Relaxed structures: R-3m KDyS2(10-11) on R-3m Sb2Te3(0001)

4 cells of KDyS2(10-11) on 7 of Sb2Te3(0001), with [01-1-1] along [10-10]; the film is strained by −1.8% and −4.4% in the plane and +1.6% along its normal. The learned potential PET-MAD placed the film on the substrate, for up to three pairs of terminations. DFT then relaxed up to 6 Å on each side of the interface, with the rest of the substrate held and the rest of the film rigid, and the same atoms of each slab alone.

The interface (24 Dy, 24 K, 48 S, 42 Sb and 63 Te atoms), relaxed in r2SCAN+rVV10:
201
Lattice="0 7.4168 0 -14.9872 -3.7084 0 0 0 64.8" pbc="T T F"
Te -12.841 0 6.503
Te -8.559 0 6.503
Te -4.277 0 6.503
Te -14.982 3.709 6.503
Te -10.7 3.709 6.503
Te -6.418 3.709 6.503
Te -2.136 3.709 6.503
Sb -12.842 -2.469 8.194
Sb -14.983 1.239 8.194
Sb -10.701 1.239 8.194
Sb -6.419 1.239 8.194
Sb -2.137 1.239 8.194
Sb -8.56 4.948 8.194
Sb -4.278 4.948 8.194
Te -14.985 -1.234 10.166
Te -10.703 -1.234 10.166
Te -6.421 -1.234 10.166
Te -12.844 2.474 10.166
Te -8.562 2.474 10.166
Te -4.28 2.474 10.166
Te -2.139 6.183 10.166
Sb -12.846 0 12.134
Sb -8.564 0 12.134
Sb -4.282 0 12.134
Sb 0 0 12.134
Sb -10.705 3.708 12.134
Sb -6.423 3.708 12.134
Sb -2.141 3.708 12.134
Te -12.846 -2.472 13.835
Te -10.705 1.236 13.835
Te -6.423 1.236 13.835
Te -2.141 1.236 13.835
Te -8.564 4.944 13.835
Te -4.282 4.944 13.835
Te 0 4.944 13.835
Te -10.705 -1.236 16.864
Te -6.423 -1.236 16.864
Te -12.846 2.472 16.864
Te -8.564 2.472 16.864
Te -4.282 2.472 16.864
Te 0 2.472 16.864
Te -2.141 6.181 16.864
Sb -12.846 0 18.565
Sb -8.564 0 18.565
Sb -4.282 0 18.565
Sb 0 0 18.565
Sb -10.705 3.708 18.565
Sb -6.423 3.708 18.565
Sb -2.141 3.708 18.565
Te -12.846 -2.472 20.539
Te -10.705 1.236 20.539
Te -6.423 1.236 20.539
Te -2.141 1.236 20.539
Te -8.564 4.944 20.539
Te -4.282 4.944 20.539
Te 0 4.944 20.539
Sb -10.705 -1.236 22.513
Sb -6.423 -1.236 22.513
Sb -12.846 2.472 22.513
Sb -8.564 2.472 22.513
Sb -4.282 2.472 22.513
Sb 0 2.472 22.513
Sb -2.141 6.181 22.513
Te -12.846 0 24.214
Te -8.564 0 24.214
Te -4.282 0 24.214
Te 0 0 24.214
Te -10.705 3.708 24.214
Te -6.423 3.708 24.214
Te -2.141 3.708 24.214
Te -12.846 -2.472 27.243
Te -10.705 1.236 27.243
Te -6.423 1.236 27.243
Te -2.141 1.236 27.243
Te -8.564 4.944 27.243
Te -4.282 4.944 27.243
Te 0 4.944 27.243
Sb -10.705 -1.236 28.944
Sb -6.423 -1.236 28.944
Sb -12.846 2.472 28.944
Sb -8.564 2.472 28.944
Sb -4.282 2.472 28.944
Sb 0 2.472 28.944
Sb -2.141 6.181 28.944
Te -12.866 -0.011 30.915
Te -8.557 0.005 30.922
Te -4.288 -0.008 30.927
Te -10.691 3.693 30.912
Te -6.408 3.69 30.949
Te -2.143 3.697 30.939
Te -0.006 7.411 30.932
Sb -10.738 1.176 32.839
Sb -12.81 -2.462 32.913
Sb -2.13 1.225 32.869
Sb -6.391 1.257 32.896
Sb -0.023 4.917 32.911
Sb -8.589 4.967 32.948
Sb -4.327 4.906 32.998
Te -8.65 2.45 34.5
Te -14.969 -1.302 34.568
Te -12.823 2.47 34.58
Te -4.27 2.459 34.645
Te -2.141 6.161 34.646
Te -6.436 -1.278 34.683
Te -10.703 -1.246 34.652
K -14.69 0.952 37.199
K -6.909 2.868 37.271
S -8.407 0.143 37.91
S -12.227 -0.738 37.968
S -4.674 1.05 37.974
S -0.946 1.971 37.971
Dy -13.716 -2.579 39.104
Dy -10.003 -1.614 39.057
Dy -6.228 -0.733 39.095
Dy -2.492 0.177 39.087
S -7.68 4.495 39.834
S -0.164 6.33 39.842
S -11.412 3.617 39.856
S -3.934 5.427 39.867
K -8.998 1.87 40.525
K -12.66 0.967 40.585
K -5.171 2.797 40.606
K -1.501 3.709 40.562
S -13.984 -1.671 41.569
S -10.219 -0.746 41.554
S -6.494 0.181 41.562
S -2.727 1.09 41.564
Dy -11.679 -2.881 42.423
Dy -7.936 -1.962 42.432
Dy -4.19 -1.035 42.426
Dy -0.437 7.306 42.438
S -13.156 2.471 43.369
S -9.409 3.398 43.369
S -5.662 4.325 43.369
S -1.915 5.252 43.369
K -14.434 -0.141 44.168
K -10.688 0.786 44.168
K -6.941 1.714 44.168
K -3.194 2.641 44.168
S -11.965 -1.825 44.968
S -8.218 -0.898 44.968
S -4.471 0.029 44.968
S -0.724 0.957 44.968
Dy -13.428 3.541 45.914
Dy -9.681 4.468 45.914
Dy -5.934 5.395 45.914
Dy -2.188 6.322 45.914
S -14.89 1.49 46.859
S -11.143 2.417 46.859
S -7.396 3.344 46.859
S -3.649 4.271 46.859
K -12.421 -0.195 47.658
K -8.675 0.733 47.658
K -4.928 1.66 47.658
K -1.181 2.587 47.658
S -13.699 -2.806 48.458
S -9.952 -1.879 48.458
S -6.205 -0.951 48.458
S -2.458 -0.024 48.458
Dy -11.415 3.487 49.404
Dy -7.668 4.414 49.404
Dy -3.922 5.341 49.404
Dy -0.175 6.268 49.404
S -12.877 1.436 50.349
S -9.13 2.363 50.349
S -5.383 3.291 50.349
S -1.637 4.218 50.349
K -14.155 -1.175 51.148
K -10.409 -0.248 51.148
K -6.662 0.679 51.148
K -2.915 1.606 51.148
S -11.686 -2.859 51.948
S -7.939 -1.932 51.948
S -4.192 -1.005 51.948
S -0.445 -0.078 51.948
Dy -13.16 2.507 52.904
Dy -9.414 3.418 52.899
Dy -5.667 4.361 52.904
Dy -1.92 5.272 52.899
S -14.596 0.351 53.742
S -7.102 2.206 53.742
S -10.872 1.281 53.75
S -3.379 3.135 53.75
K -8.415 -0.431 54.725
K -0.921 1.423 54.725
K -12.108 -1.328 54.781
K -4.614 0.526 54.781
S -13.42 3.473 55.524
S -9.68 4.346 55.469
S -5.927 5.327 55.524
S -2.186 6.2 55.469
Dy -14.869 1.254 56.219
Dy -7.375 3.108 56.219
Dy -11.086 2.147 56.259
Dy -3.592 4.001 56.259
S -8.873 1.26 57.33
S -1.379 3.114 57.33
S -12.683 0.427 57.422
S -5.19 2.281 57.422
K -13.971 -2.174 58.264
K -6.478 -0.319 58.264

The strained slab of R-3m KDyS2(10-11) alone (24 Dy, 24 K and 48 S atoms), relaxed in r2SCAN+rVV10:
96
Lattice="0 7.4168 0 -14.9872 -3.7084 0 0 0 34.56" pbc="T T F"
K -14.605 0.828 6.678
K -7.111 2.683 6.679
S -8.408 0.094 7.539
S -0.915 1.949 7.539
S -12.209 -0.752 7.619
S -4.715 1.102 7.618
Dy -13.716 -2.581 8.746
Dy -10.002 -1.63 8.715
Dy -6.222 -0.727 8.746
Dy -2.509 0.224 8.715
S -7.669 4.469 9.427
S -0.175 6.323 9.427
S -11.413 3.598 9.489
S -3.919 5.452 9.489
K -12.672 0.957 10.222
K -8.99 1.856 10.158
K -5.179 2.811 10.22
K -1.495 3.71 10.159
S -13.988 -1.683 11.206
S -10.216 -0.757 11.199
S -6.494 0.172 11.206
S -2.722 1.097 11.199
Dy -11.678 4.522 12.06
Dy -7.93 5.433 12.058
Dy -4.184 6.376 12.06
Dy -0.437 7.288 12.058
S -13.153 2.458 12.998
S -9.406 3.385 12.998
S -5.659 4.312 12.998
S -1.912 5.239 12.998
K -14.431 -0.154 13.797
K -10.685 0.773 13.797
K -6.938 1.7 13.797
K -3.191 2.627 13.797
S -11.962 -1.838 14.597
S -8.215 -0.911 14.597
S -4.468 0.016 14.597
S -0.721 0.943 14.597
Dy -13.425 3.527 15.543
Dy -9.678 4.455 15.543
Dy -5.931 5.382 15.543
Dy -2.185 6.309 15.543
S -14.887 1.477 16.488
S -11.14 2.404 16.488
S -7.393 3.331 16.488
S -3.646 4.258 16.488
K -12.419 -0.208 17.287
K -8.672 0.719 17.287
K -4.925 1.646 17.287
K -1.178 2.573 17.287
S -13.696 -2.819 18.087
S -9.949 -1.892 18.087
S -6.202 -0.965 18.087
S -2.455 -0.038 18.087
Dy -11.412 3.474 19.033
Dy -7.665 4.401 19.033
Dy -3.919 5.328 19.033
Dy -0.172 6.255 19.033
S -12.874 1.423 19.979
S -9.127 2.35 19.979
S -5.38 3.277 19.979
S -1.634 4.204 19.979
K -14.153 -1.189 20.777
K -10.406 -0.262 20.777
K -6.659 0.665 20.777
K -2.912 1.593 20.777
S -11.683 -2.873 21.577
S -7.936 -1.946 21.577
S -4.189 -1.019 21.577
S -0.443 -0.092 21.577
Dy -13.157 2.494 22.533
Dy -9.411 3.404 22.528
Dy -5.664 4.348 22.533
Dy -1.917 5.258 22.528
S -14.593 0.338 23.371
S -10.869 1.267 23.379
S -7.099 2.192 23.371
S -3.376 3.121 23.379
K -12.105 -1.342 24.411
K -8.412 -0.444 24.355
K -4.611 0.512 24.411
K -0.918 1.41 24.355
S -9.677 4.333 25.098
S -2.183 6.187 25.098
S -13.417 3.459 25.153
S -5.924 5.314 25.153
Dy -14.866 1.241 25.848
Dy -7.372 3.095 25.848
Dy -11.083 2.134 25.888
Dy -3.589 3.988 25.888
S -8.87 1.246 26.959
S -1.376 3.101 26.959
S -12.68 0.413 27.051
S -5.187 2.268 27.051
K -13.968 -2.187 27.893
K -6.475 -0.333 27.893
